Relaxed structures: amorphous SiO2/HfO2 with an oxide layer of 75% Ta and 25% Rb

Each slab has the added oxide between SiO2 below and HfO2 above. Learned potentials melted, quenched and relaxed it. DFT then relaxed only its middle, for up to 12 steps.

A slab (Hf24O112Rb2Si24Ta6), relaxed in r2SCAN:
168
Lattice="10.5 0 0 0 10.5 0 0 0 30" pbc="T T F"
O 6.931 1.698 5.374
O 6.355 4.455 5.604
O 7.755 9.486 5.598
O 8.863 3.273 5.723
O 6.727 7.056 5.873
Si 7.271 3.165 6.018
O 9.401 7.14 5.961
Si 6.895 0.259 6.176
O 0.881 2.665 6.211
O 5.298 10.439 6.178
O 4.234 6.1 6.288
Si 8.002 7.991 6.26
Si 5.842 5.8 6.419
O 1.516 6.285 6.427
O 3.029 1.208 6.796
O 3.01 3.944 6.818
Si 10.006 3.238 6.86
Si 2.876 5.554 7.012
Si 10.464 6.344 6.967
Si 2.219 2.569 7.13
O 10.113 4.796 7.306
Si 4.367 0.51 7.381
O 7.133 3.147 7.631
O 7.339 0.576 7.734
O 8.03 8.326 7.845
O 6.109 5.636 8.006
O 9.803 2.257 8.179
O 5.075 1.674 8.284
O 4.183 9.731 8.343
O 10.271 7.116 8.391
Si 6.678 1.872 8.501
O 2.779 5.827 8.612
O 1.797 2.549 8.71
Si 8.895 7.682 9.049
O 5.845 8.054 9.319
Si 0.395 2.102 9.394
Si 6.244 6.491 9.361
O 7.844 6.499 9.7
Si 4.581 8.979 9.697
O 7.078 2.27 9.998
Si 3.376 6.32 10.052
O 0.758 0.74 10.216
O 3.402 7.949 10.152
O 9.089 8.765 10.172
O 4.984 5.848 10.281
O 0.01 3.249 10.445
O 4.984 10.113 10.776
Rb 3.757 2.533 11.128
O 2.375 5.655 11.131
O 8.591 0.504 11.163
Si 7.718 1.793 11.433
Si 8.738 9.322 11.688
Si 0.798 0.351 11.84
Si 10.267 3.119 12.039
O 8.617 2.978 12.165
O 7.078 9.361 12.171
Si 5.825 10.355 12.182
O 6.37 1.404 12.267
O 10.27 9.72 12.273
O 2.298 10.348 12.261
O 8.796 7.824 12.536
O 0.495 1.78 12.585
Si 1.601 5.624 12.585
O 0.549 4.38 12.669
O 0.737 6.938 12.901
Rb 6.728 5.923 13.08
O 4.72 10.234 13.335
O 3.341 8.093 13.45
Si 3.183 9.713 13.497
O 2.835 5.55 13.636
Si 9.858 7.386 13.652
O 3.661 2.79 13.786
O 9.198 6.125 14.456
Si 3.338 6.857 14.515
O 10.137 8.628 14.688
O 2.56 10.141 14.906
O 4.821 6.554 15.113
Ta 3.802 2.896 15.528
O 5.57 3.786 15.726
O 2.275 7.028 15.692
O 0.296 4.452 15.848
O 9.967 0.813 16.029
O 2.007 2.048 16.104
O 4.426 1.241 16.243
Ta 9.081 5.496 16.325
O 7.222 6.014 16.326
Ta 9.982 9.509 16.337
O 3.426 4.651 16.514
Ta 5.408 5.425 16.65
Ta 2.916 0.202 16.731
O 8.619 3.523 16.69
O 10.209 6.909 16.843
Hf 0.105 2.653 16.864
Hf 1.629 5.59 16.873
O 8.233 8.86 16.87
O 1.226 9.402 17.176
O 3.983 9.302 17.273
O 1.527 3.664 18.056
O 4.643 6.552 18.135
O 6.269 4.619 18.319
O 9.468 5.009 18.371
O 6.307 9.822 18.53
O 9.709 9.882 18.498
O 2.603 1.018 18.6
O 6.488 2.025 18.645
O 9.7 2.13 18.639
O 1.593 6.575 18.564
Hf 7.929 3.364 18.753
Ta 7.954 8.846 18.773
Hf 4.765 8.482 18.918
Hf 0.733 8.469 19.062
O 6.715 7.454 19.423
O 9.323 7.541 19.502
O 2.75 8.619 19.554
Hf 2.442 3.181 19.752
O 3.894 4.671 20.003
Hf 5.91 5.663 20.01
Hf 6.234 0.809 20.115
Hf 9.76 0.826 20.181
Hf 9.88 5.677 20.192
O 7.862 4.912 20.349
Hf 2.678 6.302 20.261
O 8.023 10.071 20.32
Hf 2.795 0.129 20.408
O 4.692 9.928 20.43
O 1.214 4.705 20.459
O 0.805 9.95 20.458
O 4.142 1.953 20.645
O 1.077 1.98 20.717
O 8.034 2.1 20.689
O 4.506 7.148 20.722
O 0.874 7.229 20.815
O 2.68 0.849 22.357
O 6.183 0.85 22.357
O 9.678 0.843 22.354
O 2.674 6.098 22.355
O 6.181 6.1 22.352
O 9.683 6.093 22.353
O 2.681 3.374 22.546
O 6.18 3.376 22.543
O 9.68 3.369 22.549
O 2.68 8.624 22.546
O 6.18 8.626 22.544
O 9.682 8.62 22.546
Hf 0.93 2.255 22.838
Hf 4.43 2.259 22.838
Hf 7.929 2.256 22.839
Hf 0.93 7.504 22.839
Hf 4.429 7.51 22.835
Hf 7.929 7.507 22.834
Hf 2.68 4.842 23.937
Hf 6.18 4.843 23.934
Hf 9.68 4.841 23.937
Hf 2.68 10.091 23.939
Hf 6.181 10.092 23.937
Hf 9.68 10.089 23.937
O 0.928 0.881 24.309
O 4.43 0.883 24.309
O 7.931 0.883 24.313
O 0.927 6.131 24.314
O 4.428 6.134 24.305
O 7.929 6.134 24.305
O 0.931 3.69 24.364
O 4.431 3.693 24.363
O 7.927 3.693 24.364
O 0.931 8.94 24.365
O 4.431 8.942 24.365
O 7.929 8.941 24.36

A slab (Hf24O112Rb2Si24Ta6), relaxed in r2SCAN:
168
Lattice="10.5 0 0 0 10.5 0 0 0 30" pbc="T T F"
O 0.493 5.216 5.293
O 2.573 7.153 5.481
O 10.473 7.84 5.736
O 10.097 2.412 5.896
Si 1.056 6.641 5.918
O 5.292 7.533 6
O 3.752 9.564 6.033
O 7.954 8.522 6.146
Si 0.107 3.94 6.285
Si 3.743 7.962 6.333
O 7.368 5.939 6.361
O 5.491 1.182 6.499
Si 6.806 7.455 6.616
O 10.063 10.273 6.623
Si 9.496 8.738 6.688
O 2.925 1.389 6.772
Si 4.159 0.345 6.925
O 8.011 1.134 7.033
Si 9.605 1.288 7.005
O 1.523 3.655 6.989
O 6.892 3.44 7.153
O 9.396 4.462 7.223
Si 6.64 1.864 7.43
Si 7.82 4.749 7.386
O 1.114 6.364 7.511
Si 2.595 2.684 7.662
O 3.295 7.754 7.897
O 3.906 3.559 7.982
O 6.683 7.696 8.228
O 9.544 8.254 8.249
O 5.128 5.672 8.45
O 10.08 1.79 8.499
O 4.412 10.347 8.461
Si 2.109 6.927 8.643
O 7.615 5.301 8.905
O 6.284 1.548 8.996
O 2.072 2.208 9.099
Si 4.027 4.717 9.103
Si 6.416 6.373 9.113
O 2.717 5.635 9.358
Si 5.285 0.527 9.717
Si 0.566 2.3 9.681
O 1.239 7.805 9.687
Si 10.156 8.222 9.724
O 10.004 9.774 10.037
O 0.185 3.73 10.359
O 4.163 4.071 10.546
O 6.174 6.413 10.704
O 6.084 10.007 10.728
O 4.542 1.532 10.763
O 9.328 7.337 10.793
O 0.493 1.348 10.978
Si 9.858 0.243 11.293
O 8.325 0.784 11.382
Si 4.867 2.977 11.491
O 6.329 3.739 11.634
Si 6.464 5.362 11.943
Si 0.369 4.01 11.967
Si 7.042 10.476 12.004
O 0.049 5.553 12.244
Si 9.32 6.601 12.261
O 1.864 3.681 12.43
O 7.951 5.736 12.442
O 10.348 9.992 12.593
Rb 2.731 10.317 12.745
O 4.171 2.797 12.937
O 9.923 3.068 12.929
O 6.152 0.951 12.973
O 5.309 5.716 13.012
O 7.629 9.352 13.005
O 9.541 7.615 13.489
Si 2.81 3.3 13.695
Ta 9.281 9.428 14.166
O 7.405 3.153 14.342
O 3.22 4.697 14.428
Si 4.506 5.691 14.41
O 8.5 0.869 14.64
O 2.149 2.183 14.635
Ta 9.232 2.866 14.661
O 4.012 7.237 14.659
Ta 6.565 1.405 14.801
O 0.379 10.345 14.897
O 9.538 4.515 15.41
O 5.524 5.235 15.574
O 2.947 10.149 15.628
O 4.982 2.141 15.666
O 6.111 10.329 15.701
O 9.032 8.765 15.893
O 1.292 7.894 15.975
Ta 1.425 0.813 16.066
Rb 6.678 7.647 16.146
O 10.45 2.312 16.238
Ta 3.127 7.877 16.238
O 7.278 2.422 16.795
Hf 5.651 3.726 16.836
Hf 4.566 0.304 16.95
O 3.321 6.353 17.191
Hf 10.241 4.238 17.329
O 4.334 8.88 17.32
O 2.825 1.427 17.444
Hf 10.318 8.088 17.358
O 9.462 6.171 17.588
O 0.67 10.284 17.574
O 4.217 3.511 18.083
O 1.538 4.263 18.14
O 5.811 0.864 18.496
O 6.532 4.318 18.649
O 1.283 7.314 18.623
O 8.981 3.749 18.703
O 6.938 7.358 18.8
Hf 7.533 2.22 18.869
Ta 2.658 2.588 19.065
Hf 2.583 5.802 19.111
O 9.678 8.778 19.118
Hf 8.049 5.786 19.2
O 8.778 0.929 19.462
O 0.974 1.935 19.549
Hf 0.075 0.13 19.564
O 4.429 6.178 19.784
O 4.337 9.186 20.027
O 3.63 1.501 20.18
O 3.174 4.051 20.232
Hf 5.692 7.756 20.32
Hf 5.274 0.334 20.438
Hf 5.242 4.315 20.363
O 9.306 6.278 20.517
Hf 0.279 7.572 20.469
O 6.418 2.487 20.62
O 1.111 9.448 20.819
O 6.652 5.763 20.872
O 1.656 6.147 20.858
O 6.723 9.452 20.908
O 0.193 0.675 22.519
O 5.442 0.678 22.523
O 0.194 4.176 22.515
O 5.442 4.182 22.526
O 0.191 7.675 22.516
O 5.441 7.678 22.526
O 2.722 0.674 22.723
O 7.972 0.674 22.71
O 2.723 4.173 22.72
O 7.972 4.174 22.711
O 2.722 7.676 22.721
O 7.969 7.672 22.718
Hf 1.609 2.424 23.005
Hf 6.857 2.424 23.001
Hf 1.61 5.924 23.001
Hf 6.855 5.922 23.009
Hf 1.608 9.423 23.004
Hf 6.857 9.424 23.003
Hf 4.196 0.674 24.111
Hf 9.443 0.672 24.102
Hf 4.195 4.174 24.112
Hf 9.445 4.171 24.1
Hf 4.195 7.674 24.113
Hf 9.446 7.671 24.102
O 0.24 2.427 24.476
O 3.05 2.424 24.537
O 5.492 2.427 24.478
O 8.299 2.422 24.524
O 0.241 5.921 24.473
O 3.049 5.925 24.532
O 5.492 5.925 24.487
O 8.3 5.92 24.53
O 0.241 9.42 24.476
O 3.051 9.425 24.536
O 5.494 9.427 24.482
O 8.3 9.425 24.525

A slab (Hf24O112Rb2Si24Ta6), relaxed in r2SCAN:
168
Lattice="10.5 0 0 0 10.5 0 0 0 30" pbc="T T F"
O 1.396 0.926 5.347
O 4.021 1.155 5.389
O 2.792 8.955 5.394
O 6.609 2.054 5.542
O 0.823 3.657 5.652
Si 2.76 0.124 5.807
O 9.337 1.757 5.794
O 4.261 6.503 5.844
O 4.731 3.863 5.917
Si 0.438 2.083 6.037
Si 5.057 2.26 6.075
O 1.676 6.366 6.241
Si 2.963 7.455 6.224
Si 7.914 2.068 6.547
O 9.622 5.495 6.453
Si 0.707 5.04 6.591
Si 5.08 5.308 6.642
O 6.716 5.609 6.655
Si 8.201 5.135 7.224
O 8.079 3.522 7.252
O 2.84 0.066 7.426
O 0.707 1.94 7.619
O 7.493 1.018 7.738
O 5.08 1.998 7.688
O 3.342 8.028 7.702
Rb 9.876 9.729 7.707
O 5.368 9.921 8.001
O 1.086 4.467 8.103
O 4.499 5.243 8.171
Si 3.788 9.513 8.195
Si 6.01 0.874 8.417
O 8.447 5.785 8.681
Si 0.792 3.009 8.822
O 2.095 2.694 9.641
O 9.991 2.648 9.725
O 3.65 9.816 9.788
Si 4.275 5.17 9.851
Si 9.238 6.435 9.94
O 9.327 8.092 9.888
O 5.804 0.968 9.991
O 0.283 5.97 10.013
O 3.016 6.231 10.154
O 10.271 0.014 10.45
O 5.737 5.644 10.48
O 3.948 3.789 10.554
Si 4.508 0.292 10.813
Si 1.582 6.591 10.831
O 1.27 8.216 10.792
Si 10.318 8.955 10.931
Si 10.214 1.614 11.025
Si 2.654 2.744 11.223
O 8.359 5.945 11.17
O 3.59 1.414 11.461
Si 6.89 5.388 11.603
O 1.082 1.981 11.732
O 8.82 1.735 11.841
O 7.1 3.83 11.998
O 5.211 9.92 11.969
O 1.399 6.021 12.319
O 9.765 8.775 12.411
O 2.576 3.707 12.596
Si 7.692 2.499 12.738
O 6.582 6.3 12.895
O 6.385 1.565 13.002
Si 6.05 10.487 13.242
O 7.497 9.772 13.271
Si 1.631 4.774 13.361
Si 8.873 9.105 13.714
O 0.222 4.121 13.875
O 8.348 2.839 14.169
Si 7.149 6.663 14.369
O 8.463 7.682 14.411
O 2.367 5.402 14.648
O 5.208 10.2 14.564
O 9.806 9.968 14.711
O 2.33 10.014 14.801
O 7.839 5.311 14.973
Rb 4.785 3.724 15.065
O 5.823 7.111 15.131
Ta 9.314 4.162 15.223
O 0.919 7.792 15.796
Ta 0.851 9.593 15.855
O 10.374 5.645 16.003
Ta 3.939 10.289 16.016
O 4.075 1.477 16.349
Ta 1.992 6.006 16.491
O 3.606 6.965 16.636
O 9.12 3.491 16.938
Hf 9.416 7.251 16.918
O 7.527 7.352 16.932
O 2.362 4.319 17.131
Ta 5.553 7.025 17.081
O 5.002 9.261 17.276
O 2.126 10.038 17.257
O 5.665 5.207 17.395
O 9.891 9.21 17.395
O 1.46 6.387 18.364
O 9.522 6.209 18.565
O 7.018 2.994 18.834
Hf 8.85 4.195 18.882
O 5.958 7.596 18.914
O 4.014 3.243 18.995
O 3.903 0.554 19.13
O 0.346 0.858 19.089
O 7.328 0.071 19.152
Hf 2.303 4.512 19.172
O 4.02 5.678 19.227
O 0.338 3.879 19.31
Hf 9.3 9.919 19.336
Hf 2.07 10.066 19.316
Ta 5.598 4.367 19.396
O 7.279 5.389 19.366
Hf 5.409 9.614 19.413
O 3.44 8.63 19.654
O 0.63 8.768 19.907
Hf 0.178 6.834 20.244
O 8.738 8.232 20.163
Hf 7.274 1.731 20.513
O 8.924 2.976 20.543
Hf 3.884 1.928 20.607
Hf 0.342 2.178 20.632
Hf 7.264 7.004 20.608
Hf 4.013 7.06 20.662
O 2.191 3.115 20.753
O 5.644 3.08 20.897
O 2.023 6.004 20.911
O 5.563 0.533 21.037
O 9.107 0.541 21.045
O 2.1 0.606 21.061
O 5.572 5.665 21.075
O 9.115 5.815 21.087
O 5.653 8.35 21.085
O 0.326 1.703 22.709
O 3.836 1.703 22.711
O 7.325 1.703 22.712
O 0.33 6.954 22.708
O 3.834 6.952 22.71
O 7.328 6.953 22.71
O 0.33 4.423 22.898
O 3.832 4.422 22.9
O 7.334 4.423 22.902
O 0.326 9.674 22.912
O 3.829 9.673 22.909
O 7.324 9.672 22.91
Hf 2.078 0.285 23.193
Hf 5.577 0.29 23.198
Hf 9.074 0.286 23.195
Hf 2.082 5.537 23.186
Hf 5.582 5.54 23.186
Hf 9.081 5.538 23.188
Hf 0.328 2.95 24.292
Hf 3.83 2.951 24.293
Hf 7.33 2.952 24.295
Hf 0.327 8.197 24.298
Hf 3.828 8.198 24.298
Hf 7.324 8.197 24.299
O 2.078 1.651 24.665
O 5.578 1.655 24.674
O 9.075 1.652 24.668
O 2.079 4.093 24.711
O 5.58 4.098 24.713
O 9.082 4.096 24.717
O 2.078 6.898 24.664
O 5.579 6.9 24.668
O 9.078 6.9 24.666
O 2.078 9.341 24.721
O 5.575 9.344 24.727
O 9.074 9.341 24.722

A slab (Hf24O112Rb2Si24Ta6), relaxed in r2SCAN:
168
Lattice="10.5 0 0 0 10.5 0 0 0 29" pbc="T T F"
O 1.267 0.123 5.06
O 2.345 2.781 5.232
O 0.49 7.967 5.164
O 6.557 0.323 5.254
O 9.202 10.196 5.301
O 3.813 0.568 5.372
O 9.549 5.747 5.552
Si 0.176 9.542 5.632
Si 2.338 1.19 5.689
O 1.743 5.409 5.717
O 5.148 8.707 5.661
O 7.135 4.186 5.878
O 4.388 4.452 5.945
Si 0.481 6.482 5.95
Si 5.132 10.328 5.917
O 7.004 6.656 5.973
Si 2.765 4.144 6.087
Si 7.849 10.387 6.185
Si 8.097 5.47 6.253
Si 6.256 7.944 6.592
Si 5.749 4.013 6.768
O 7.51 8.94 6.856
O 0.181 9.492 7.246
O 1.971 1.234 7.273
O 5.652 2.505 7.322
O 7.8 0.941 7.447
O 5.297 0.058 7.543
O 0.517 6.892 7.524
O 2.685 3.723 7.657
O 8.501 5.274 7.829
O 5.387 7.601 7.922
Si 6.307 1.23 8.094
O 5.978 4.854 8.159
Si 0.326 8.301 8.314
Si 2.272 2.344 8.402
Si 7.357 5.203 8.979
O 1.69 8.534 9.205
O 0.913 2.443 9.308
O 3.499 2.003 9.392
O 9.648 8.13 9.405
Si 5.67 7.441 9.499
O 7.069 6.638 9.646
O 6.332 1.421 9.678
O 4.392 6.65 10.095
O 7.803 4.233 10.187
O 5.968 8.821 10.313
O 2.399 0.058 10.691
Si 1.902 9.053 10.725
Si 3.139 1.439 10.858
Si 0.638 2.73 10.882
Si 9.73 8.07 11.041
O 0.286 4.251 11.155
Si 6.066 1.478 11.27
O 2.103 5.921 11.354
Si 3.492 6.722 11.442
O 0.486 9.003 11.492
O 9.95 1.837 11.562
O 2.088 2.415 11.613
O 3.052 8.291 11.578
O 8.383 8.707 11.587
O 4.491 1.336 11.702
O 10.026 6.617 11.677
Si 6.837 9.094 11.677
Si 7.46 4.213 11.793
O 6.756 0.195 11.937
O 6.459 2.903 11.903
Si 0.681 5.531 12.072
O 6.872 5.599 12.304
O 8.717 3.825 12.742
O 4.333 6.147 12.662
O 6.195 8.254 12.884
Si 9.379 2.371 13.012
Rb 3.646 3.706 13.553
O 0.857 5.235 13.642
O 8.265 1.521 13.809
Ta 5.91 6.543 13.788
O 0.142 2.365 14.003
Rb 3.97 9.82 13.969
O 6.181 4.864 14.702
O 4.482 7.235 14.901
O 6.801 10.064 14.95
O 5.354 1.784 15.117
O 0.81 10.33 15.066
O 1.041 7.377 15.287
Ta 7.165 1.394 15.35
O 2.817 1.462 15.38
O 7.141 7.073 15.373
Ta 0.981 1.768 15.601
O 9.14 5.341 15.739
Hf 0.635 5.425 15.716
O 1.284 3.567 16.041
Ta 7.355 5.089 16.243
O 9.338 8.667 16.233
Ta 0.681 8.888 16.235
O 7.486 3.162 16.25
O 4.064 3.941 16.305
Hf 7.379 8.842 16.379
Ta 4.103 2.246 16.622
Hf 4.084 7.143 16.803
O 7.851 0.66 16.994
O 2.463 5.927 17.036
O 2.585 8.793 17.063
O 5.453 8.727 17.19
O 0.297 1.306 17.293
O 5.629 5.828 17.282
O 5.584 1.74 17.886
O 0.234 5.274 17.953
O 3.037 1.882 18.244
O 7.767 5.077 18.222
O 0.398 8.718 18.247
O 7.659 8.745 18.474
Hf 7.643 1.598 18.808
Hf 2.176 5.218 18.897
O 3.987 7.45 18.924
Hf 2.352 8.763 19.09
O 9.153 2.91 19.166
O 3.949 4.385 19.167
Hf 5.782 5.125 19.208
Hf 5.678 8.706 19.208
Hf 0.333 1.665 19.263
Hf 9.457 5.011 19.363
O 3.986 10.031 19.428
O 9.155 0.37 19.475
Hf 4.498 1.431 19.528
Hf 9.367 8.749 19.506
O 6.41 0.203 19.83
O 6.493 3.252 19.821
O 1.201 3.535 19.792
O 1.641 6.932 19.858
O 6.373 6.926 19.918
O 9.14 6.868 19.898
O 1.387 10.49 19.882
O 0.007 1.703 21.469
O 5.253 1.709 21.474
O 5.25 5.203 21.459
O 10.498 5.207 21.473
O 0 8.697 21.475
O 5.253 8.698 21.468
O 2.531 1.701 21.668
O 7.779 1.705 21.663
O 2.524 5.202 21.661
O 7.777 5.205 21.672
O 2.528 8.701 21.662
O 7.778 8.706 21.675
Hf 1.414 3.452 21.952
Hf 6.663 3.455 21.953
Hf 1.41 6.952 21.956
Hf 6.665 6.954 21.953
Hf 1.415 10.451 21.954
Hf 6.666 10.455 21.958
Hf 4.001 5.202 23.044
Hf 3.999 8.699 23.05
Hf 3.999 1.702 23.057
Hf 9.25 1.705 23.052
Hf 9.248 5.204 23.06
Hf 9.251 8.703 23.062
O 0.043 3.455 23.424
O 5.293 3.459 23.425
O 5.292 6.949 23.421
O 0.042 6.954 23.434
O 0.044 10.454 23.425
O 5.292 10.451 23.426
O 2.852 3.453 23.478
O 8.101 3.453 23.482
O 2.852 6.952 23.477
O 8.101 6.955 23.487
O 2.853 10.45 23.481
O 8.104 10.461 23.486

A slab (Hf24O112Rb2Si24Ta6), relaxed in r2SCAN:
168
Lattice="10.5 0 0 0 10.5 0 0 0 30" pbc="T T F"
O 7.506 3.908 5.269
O 10.264 2.8 5.547
O 5.923 6.235 5.459
Si 6.281 4.722 6.031
Si 8.931 3.667 6.056
O 4.933 3.802 6.103
O 3.517 6.931 6.088
O 5.306 8.948 6.101
O 1.143 0.468 6.177
O 2.437 2.69 6.183
Si 5.055 7.336 6.325
O 4.754 1.205 6.395
O 9.44 5.187 6.365
Si 0.943 2.064 6.462
O 1.452 8.335 6.583
Si 3.985 2.627 6.732
O 1.377 5.684 6.908
Si 2.263 7.018 7.091
Si 4.836 10.209 7.06
Si 1.723 9.815 7.162
O 8.547 2.899 7.438
O 6.855 5.044 7.52
O 3.308 9.922 7.487
Si 10.419 5.594 7.587
O 5.298 7.05 7.912
O 0.447 2.175 8.032
O 3.798 2.827 8.336
O 10.167 6.987 8.363
O 5.816 10.239 8.365
Si 6.586 6.3 8.504
Si 9.658 3 8.617
O 7.691 7.498 8.569
O 1.031 9.946 8.584
O 2.628 7.058 8.672
O 10.247 4.505 8.769
O 4.285 4.917 9.398
Si 9.077 7.536 9.409
Si 4.296 3.266 9.791
Si 5.515 0.306 9.875
O 6.654 5.57 9.931
Si 3.341 6.179 9.868
O 9.578 8.95 9.937
O 5.294 1.952 10.041
O 8.935 2.649 10.027
Si 0.48 9.712 10.06
O 4.346 9.817 10.441
O 2.05 5.558 10.642
O 0.041 0.571 10.844
O 1.105 3.049 10.802
O 8.885 6.668 10.759
O 6.784 10.45 10.825
O 2.57 0.944 10.905
O 1.713 9.008 10.885
O 4.21 6.982 11.028
O 3.562 3.459 11.245
Si 7.596 5.825 11.211
Si 2.999 9.936 11.324
Si 1.171 1.55 11.437
Si 2.095 4.17 11.433
Si 8.6 2.959 11.598
O 8.107 4.472 11.849
O 7.315 2.132 12.12
O 6.621 6.551 12.25
Si 6.871 0.596 12.306
Si 5.047 6.871 12.422
O 9.787 2.731 12.632
O 3.191 9.754 12.915
O 1.64 4.412 12.976
O 5.468 0.6 13.121
O 1.385 1.491 13.064
O 7.97 10.349 13.222
O 5.123 8.14 13.407
O 4.421 5.792 13.524
Ta 0.775 3.037 13.957
Ta 4.51 9.859 14.329
Si 7.837 9.943 14.782
Rb 6.457 2.929 14.915
O 8.638 8.553 14.949
Ta 4.721 6.672 15.232
O 6.29 9.809 15.243
O 1.986 2.859 15.323
O 9.844 3.268 15.281
O 9.723 6.058 15.502
O 6.562 6.768 15.505
O 3.653 0.442 15.567
O 3.9 8.29 15.636
O 8.517 0.595 15.73
Ta 8.318 7.106 16.16
O 0.818 0.6 16.528
O 4.313 5.522 16.58
O 4.37 2.857 16.728
Hf 2.723 1.731 16.825
Ta 9.833 4.508 16.803
Ta 9.718 1.355 17.017
Rb 1.371 8.268 17.155
O 0.941 5.264 17.309
O 8.137 5.434 17.286
O 8.518 2.951 17.467
O 0.432 2.833 17.635
O 8.592 8.223 17.644
Hf 4.463 4.146 18.199
O 3.063 0.384 18.557
O 9.371 0.388 18.631
O 2.818 2.852 18.705
O 6.317 0.212 18.919
O 6.031 2.94 18.894
O 6.089 5.405 18.851
Hf 7.699 4.078 19.024
O 2.914 5.313 19.035
Hf 1.249 4.149 19.083
O 9.726 4.814 19.096
Hf 4.517 9.605 19.109
Hf 7.838 9.306 19.225
O 6.081 8.237 19.284
O 3.41 8.059 19.366
O 0.769 7.491 19.902
Hf 2.714 1.44 20.388
Hf 6.206 1.6 20.424
O 0.878 2.54 20.359
O 8.121 2.52 20.359
Hf 6.277 6.573 20.434
O 8.257 7.726 20.401
Hf 9.832 1.242 20.542
Hf 9.789 6.412 20.468
Hf 2.629 6.662 20.458
O 4.399 2.418 20.776
O 7.84 5.234 20.859
O 4.433 10.387 20.89
O 8.08 10.463 20.933
O 0.987 0.102 20.954
O 1.046 5.199 20.95
O 4.506 5.808 21.009
O 2.739 1.221 22.59
O 6.24 1.225 22.59
O 9.74 1.22 22.591
O 2.738 6.468 22.574
O 6.236 6.472 22.573
O 9.742 6.469 22.577
O 2.739 3.939 22.774
O 6.241 3.944 22.777
O 9.743 3.939 22.772
O 2.738 9.194 22.781
O 6.24 9.197 22.784
O 9.738 9.193 22.781
Hf 0.991 5.056 23.056
Hf 4.489 5.055 23.055
Hf 7.993 5.055 23.053
Hf 0.989 10.308 23.073
Hf 4.489 10.308 23.072
Hf 7.99 10.309 23.074
Hf 2.74 2.471 24.172
Hf 6.241 2.473 24.172
Hf 9.742 2.473 24.171
Hf 2.738 7.714 24.163
Hf 6.238 7.715 24.163
Hf 9.739 7.717 24.164
O 0.993 1.174 24.549
O 4.49 1.173 24.547
O 7.99 1.176 24.549
O 0.992 6.419 24.532
O 4.488 6.418 24.531
O 7.987 6.421 24.527
O 0.989 3.618 24.59
O 4.489 3.616 24.588
O 7.993 3.618 24.587
O 0.987 8.861 24.594
O 4.487 8.859 24.592
O 7.99 8.861 24.596
